Relaxed structures from a DFT study of Hf(NEtMe)4 adsorbed on Si(100)-(2×1), with one Cl on each dimer atom

They can include metastable forms and reference structures, such as a clean host or a free molecule. Learned potentials proposed many of the starting structures, and made any amorphous part.

The free adsorbate (C12H32HfN4), relaxed in r2SCAN+rVV10:
49
C12H32HfN4
Hf 0.083 -0.08 -0.211
C -2.664 2.523 1.358
C -2.654 1.122 0.749
N -1.673 0.94 -0.307
C -2.025 1.621 -1.54
H -1.685 2.756 1.783
H -2.901 3.286 0.615
H -3.409 2.593 2.153
H -3.659 0.887 0.364
H -2.443 0.398 1.542
H -1.271 1.431 -2.31
H -2.992 1.27 -1.931
H -2.093 2.711 -1.424
C -0.6 -1.6 3.629
C 0.441 -1.574 2.512
N 0.492 -0.325 1.772
C 1.015 0.781 2.551
H -1.598 -1.418 3.224
H -0.397 -0.843 4.387
H -0.604 -2.573 4.125
H 1.433 -1.794 2.943
H 0.22 -2.383 1.808
H 0.356 1.065 3.383
H 1.135 1.669 1.923
H 2.003 0.547 2.976
C -2.232 -2.029 -2.101
C -0.921 -2.738 -1.824
N 0.008 -1.911 -1.088
C 1.283 -2.573 -0.877
H -2.069 -1.134 -2.705
H -2.714 -1.719 -1.172
H -2.915 -2.685 -2.643
H -1.114 -3.671 -1.268
H -0.464 -3.049 -2.778
H 1.967 -1.935 -0.294
H 1.794 -2.806 -1.823
H 1.175 -3.512 -0.314
C 3.934 0.698 -1.479
C 2.519 0.661 -2.053
N 1.488 1.092 -1.127
C 1.525 2.516 -0.853
H 4.658 0.329 -2.209
H 3.998 0.074 -0.584
H 4.229 1.711 -1.204
H 2.292 -0.361 -2.375
H 2.484 1.284 -2.962
H 1.514 3.101 -1.786
H 2.409 2.828 -0.281
H 0.644 2.815 -0.276
